Relaxed structures: Pmmn Cu3Al(001) on R-3m As(0001)

4 cells of Cu3Al(001) on 7 of As(0001), with [2-10] along [41-50]; the film is strained by +3.3% and −2.3% in the plane and +0.2% along its normal. The learned potential PET-MAD placed the film on the substrate, for up to three pairs of terminations. DFT then relaxed up to 6 Å on each side of the interface, with the rest of the substrate held and the rest of the film rigid, and the same atoms of each slab alone.

The strained slab of Pmmn Cu3Al(001) alone (24 Al and 72 Cu atoms), relaxed in r2SCAN+rVV10:
96
Lattice="-1.8827 9.7827 0 -7.5307 -6.5218 0 0 0 25.6" pbc="T T F"
Cu -6.68 -1.425 6.973
Cu -4.82 0.189 6.973
Cu -2.914 1.836 6.973
Cu -7.644 3.45 6.973
Cu -1.054 3.45 6.973
Cu -5.738 5.097 6.973
Cu -3.878 6.711 6.973
Cu -1.973 8.358 6.973
Al -6.221 -3.879 7.526
Al -2.456 -0.618 7.526
Al -5.28 2.643 7.526
Al -1.514 5.904 7.526
Cu -4.338 -2.249 7.572
Cu -7.162 1.012 7.572
Cu -0.573 1.012 7.572
Cu -3.397 4.273 7.572
Cu -7.632 -2.246 9.131
Al -5.749 -0.616 9.114
Cu -3.867 1.015 9.131
Al -8.573 2.645 9.114
Al -1.984 2.645 9.114
Cu -6.691 4.276 9.131
Al -4.808 5.906 9.114
Cu -2.926 7.537 9.131
Cu -7.162 -4.693 9.849
Cu -5.279 -3.06 9.848
Cu -3.397 -1.432 9.849
Cu -8.103 0.2 9.848
Cu -1.514 0.201 9.848
Cu -6.221 1.829 9.849
Cu -4.338 3.461 9.848
Cu -2.455 5.09 9.849
Cu -6.693 -1.435 11.304
Cu -4.807 0.204 11.304
Cu -2.928 1.826 11.304
Cu -7.631 3.465 11.304
Cu -1.041 3.465 11.304
Cu -5.752 5.087 11.304
Cu -3.866 6.726 11.304
Cu -1.987 8.348 11.304
Al -6.22 -3.877 12.088
Cu -4.339 -2.245 12.073
Al -2.455 -0.616 12.088
Cu -7.163 1.016 12.073
Cu -0.573 1.016 12.073
Al -5.279 2.645 12.088
Cu -3.397 4.277 12.073
Al -1.514 5.906 12.088
Cu -7.633 -2.246 13.524
Al -5.75 -0.617 13.511
Cu -3.868 1.015 13.524
Al -8.574 2.644 13.511
Al -1.985 2.644 13.511
Cu -6.692 4.275 13.524
Al -4.809 5.905 13.511
Cu -2.927 7.536 13.524
Cu -7.164 -4.694 14.279
Cu -5.277 -3.059 14.279
Cu -3.398 -1.433 14.279
Cu -8.101 0.202 14.279
Cu -1.511 0.202 14.279
Cu -6.223 1.828 14.279
Cu -4.335 3.462 14.279
Cu -2.457 5.089 14.279
Cu -6.685 -1.426 15.748
Cu -4.814 0.193 15.747
Cu -2.92 1.834 15.748
Cu -7.638 3.454 15.747
Cu -1.048 3.454 15.747
Cu -5.744 5.095 15.748
Cu -3.872 6.715 15.747
Cu -1.978 8.356 15.748
Cu -4.337 -2.247 16.446
Cu -7.161 1.013 16.446
Cu -0.572 1.014 16.446
Cu -3.396 4.274 16.446
Al -6.219 -3.878 16.46
Al -2.454 -0.617 16.46
Al -5.278 2.644 16.46
Al -1.513 5.905 16.46
Cu -7.632 -2.251 18.003
Cu -3.866 1.01 18.003
Cu -6.69 4.271 18.003
Cu -2.925 7.532 18.003
Al -5.749 -0.619 18.101
Al -8.573 2.642 18.101
Al -1.984 2.642 18.101
Al -4.808 5.903 18.101
Cu -7.155 -4.69 18.604
Cu -5.282 -3.069 18.603
Cu -3.39 -1.43 18.604
Cu -8.105 0.192 18.603
Cu -1.516 0.192 18.603
Cu -6.214 1.831 18.604
Cu -4.34 3.453 18.603
Cu -2.449 5.092 18.604

The interface (24 Al, 56 As and 72 Cu atoms), relaxed in r2SCAN+rVV10:
152
Lattice="-1.8827 9.7827 0 -7.5307 -6.5218 0 0 0 40.32" pbc="T T F"
As -7.526 -6.519 7.295
As -5.643 -3.258 7.295
As -7.526 0.003 7.295
As -3.76 0.003 7.295
As -5.643 3.264 7.295
As -1.878 3.264 7.295
As -3.76 6.525 7.295
As -7.527 -2.171 8.588
As -3.761 -2.171 8.588
As -5.644 1.09 8.588
As -1.879 1.09 8.588
As -7.527 4.351 8.588
As -3.761 4.351 8.588
As -1.879 7.612 8.588
As -7.53 -4.348 10.887
As -5.647 -1.087 10.887
As -1.882 -1.087 10.887
As -7.53 2.174 10.887
As -3.765 2.174 10.887
As -5.647 5.435 10.887
As -1.882 5.435 10.887
As -5.648 -3.261 12.166
As -7.531 0 12.166
As -3.765 0 12.166
As 0 0 12.166
As -5.648 3.261 12.166
As -1.883 3.261 12.166
As -3.765 6.522 12.166
As -7.531 -2.174 14.458
As -3.765 -2.174 14.458
As -5.648 1.087 14.458
As -1.883 1.087 14.458
As -7.531 4.348 14.458
As -3.765 4.348 14.458
As -1.883 7.609 14.458
As -7.549 -4.338 15.739
As -5.653 -1.094 15.724
As -1.896 -1.092 15.733
As -7.548 2.184 15.72
As -3.781 2.159 15.737
As -5.637 5.409 15.758
As -1.925 5.449 15.781
As -1.864 3.25 17.75
As -3.858 6.509 17.77
As -9.349 3.197 17.939
As -5.638 3.201 17.882
As -5.587 -3.27 17.991
As -7.47 -0.034 18.069
As -3.825 -0.041 18.1
As -3.802 4.37 19.037
As -1.872 1.108 19.096
As -7.555 -2.278 19.162
As -7.456 4.298 19.215
As -1.957 7.497 19.175
As -3.822 -2.199 19.496
As -5.652 1.07 19.537
Cu -7.55 -2.821 21.42
Al -5.673 -1.237 21.421
Cu -3.76 0.438 21.38
Al -1.86 2.07 21.44
Cu -6.635 3.742 21.379
Al -4.661 5.281 21.36
Cu -2.767 6.95 21.399
Al -8.481 2.088 21.495
Cu -3.257 -2.038 22.014
Cu -6.127 1.263 22.014
Cu -7.076 -5.267 22.137
Cu -5.167 -3.667 22.14
Cu -1.403 -0.397 22.143
Cu -4.203 2.851 22.101
Cu -2.329 4.503 22.117
Cu -7.985 -0.391 22.176
Cu -4.669 -0.409 23.547
Cu -5.598 4.46 23.541
Cu -3.725 6.123 23.531
Cu -6.565 -2.056 23.588
Cu -2.791 1.2 23.575
Cu -7.477 2.866 23.594
Cu -0.903 2.857 23.595
Cu -1.857 7.736 23.617
Cu -4.187 -2.858 24.302
Al -2.327 -1.237 24.347
Cu -7 0.41 24.321
Al -5.133 2.024 24.339
Cu -3.264 3.663 24.333
Al -6.068 -4.502 24.372
Cu -0.435 0.397 24.351
Al -1.384 5.294 24.374
Cu -7.484 -2.871 25.807
Al -5.597 -1.24 25.776
Cu -3.724 0.392 25.781
Al -8.42 2.03 25.786
Al -1.846 2.03 25.788
Cu -6.528 3.654 25.801
Al -4.664 5.291 25.768
Cu -2.789 6.914 25.797
Cu -7.016 -5.315 26.581
Cu -5.13 -3.679 26.582
Cu -3.251 -2.054 26.581
Cu -7.955 -0.418 26.582
Cu -1.365 -0.418 26.582
Cu -6.075 1.206 26.581
Cu -4.189 2.843 26.582
Cu -2.31 4.467 26.581
Cu -6.546 -2.055 28.003
Cu -4.661 -0.419 28.003
Cu -2.781 1.206 28.003
Cu -7.485 2.842 28.003
Cu -0.895 2.842 28.003
Cu -5.605 4.467 28.003
Cu -3.719 6.103 28.003
Cu -1.839 7.728 28.003
Al -6.074 -4.497 28.763
Cu -4.191 -2.868 28.762
Al -2.308 -1.236 28.763
Cu -7.015 0.393 28.762
Cu -0.426 0.393 28.762
Al -5.132 2.025 28.763
Cu -3.25 3.654 28.762
Al -1.367 5.286 28.763
Al -5.603 -1.238 30.228
Al -8.427 2.023 30.228
Al -1.838 2.023 30.228
Al -4.662 5.284 30.228
Cu -7.486 -2.868 30.252
Cu -3.721 0.393 30.252
Cu -6.545 3.654 30.252
Cu -2.78 6.915 30.252
Cu -7.015 -5.315 30.952
Cu -5.131 -3.683 30.952
Cu -3.249 -2.054 30.952
Cu -7.955 -0.422 30.952
Cu -1.365 -0.422 30.952
Cu -6.074 1.207 30.952
Cu -4.189 2.839 30.952
Cu -2.308 4.468 30.952
Cu -6.538 -2.055 32.494
Cu -4.661 -0.429 32.494
Cu -2.772 1.205 32.494
Cu -7.485 2.832 32.494
Cu -0.895 2.832 32.494
Cu -5.596 4.466 32.494
Cu -3.719 6.093 32.494
Cu -1.831 7.727 32.494
Al -6.07 -4.503 33.15
Cu -4.186 -2.873 33.099
Al -2.305 -1.242 33.15
Cu -7.01 0.388 33.099
Cu -0.421 0.388 33.099
Al -5.129 2.019 33.15
Cu -3.245 3.648 33.099
Al -1.363 5.28 33.15

The strained slab of Pmmn Cu3Al(001) alone (24 Al and 72 Cu atoms), relaxed in r2SCAN+rVV10:
96
Lattice="-1.8827 9.7827 0 -7.5307 -6.5218 0 0 0 25.6" pbc="T T F"
Al -5.613 -1.24 6.942
Al -8.437 2.021 6.942
Al -1.848 2.021 6.942
Al -4.672 5.282 6.942
Cu -7.495 -2.871 6.99
Cu -3.73 0.39 6.99
Cu -6.554 3.651 6.99
Cu -2.789 6.912 6.99
Cu -7.028 -5.318 7.586
Cu -5.141 -3.684 7.586
Cu -3.262 -2.057 7.586
Cu -7.965 -0.423 7.586
Cu -1.375 -0.423 7.586
Cu -6.086 1.204 7.586
Cu -4.199 2.838 7.586
Cu -2.321 4.465 7.586
Cu -6.557 -2.055 9.124
Cu -4.672 -0.421 9.124
Cu -2.792 1.206 9.124
Cu -7.496 2.84 9.124
Cu -0.907 2.84 9.124
Cu -5.616 4.467 9.124
Cu -3.731 6.101 9.124
Cu -1.85 7.728 9.124
Cu -4.203 -2.868 9.829
Cu -7.027 0.393 9.829
Cu -0.438 0.393 9.829
Cu -3.262 3.654 9.829
Al -6.085 -4.499 9.852
Al -2.32 -1.238 9.852
Al -5.144 2.023 9.852
Al -1.379 5.284 9.852
Cu -7.498 -2.868 11.319
Al -5.615 -1.237 11.316
Cu -3.732 0.393 11.319
Al -8.439 2.024 11.316
Al -1.85 2.024 11.316
Cu -6.556 3.654 11.319
Al -4.674 5.284 11.316
Cu -2.791 6.915 11.319
Cu -7.029 -5.316 12.089
Cu -5.143 -3.68 12.089
Cu -3.263 -2.055 12.089
Cu -7.967 -0.419 12.089
Cu -1.377 -0.419 12.089
Cu -6.087 1.206 12.089
Cu -4.201 2.842 12.089
Cu -2.322 4.466 12.089
Cu -6.558 -2.056 13.51
Cu -4.673 -0.419 13.51
Cu -2.793 1.205 13.51
Cu -7.497 2.842 13.51
Cu -0.907 2.842 13.51
Cu -5.617 4.466 13.51
Cu -3.731 6.102 13.51
Cu -1.852 7.727 13.51
Al -6.086 -4.498 14.27
Cu -4.203 -2.869 14.269
Al -2.321 -1.237 14.27
Cu -7.027 0.392 14.269
Cu -0.438 0.392 14.269
Al -5.144 2.024 14.27
Cu -3.262 3.653 14.269
Al -1.379 5.285 14.27
Al -5.615 -1.239 15.736
Al -8.439 2.022 15.736
Al -1.85 2.022 15.736
Al -4.674 5.283 15.736
Cu -7.498 -2.869 15.759
Cu -3.733 0.392 15.759
Cu -6.557 3.653 15.759
Cu -2.792 6.914 15.759
Cu -7.027 -5.316 16.459
Cu -5.143 -3.684 16.459
Cu -3.262 -2.055 16.459
Cu -7.967 -0.423 16.459
Cu -1.377 -0.423 16.459
Cu -6.086 1.206 16.459
Cu -4.202 2.838 16.459
Cu -2.32 4.467 16.459
Cu -6.55 -2.056 18.002
Cu -4.673 -0.429 18.001
Cu -2.785 1.205 18.002
Cu -7.497 2.832 18.001
Cu -0.907 2.832 18.001
Cu -5.609 4.465 18.002
Cu -3.732 6.092 18.001
Cu -1.843 7.726 18.002
Cu -4.198 -2.874 18.606
Cu -7.022 0.387 18.606
Cu -0.433 0.387 18.606
Cu -3.257 3.648 18.606
Al -6.082 -4.503 18.657
Al -2.317 -1.243 18.657
Al -5.141 2.018 18.657
Al -1.376 5.279 18.657
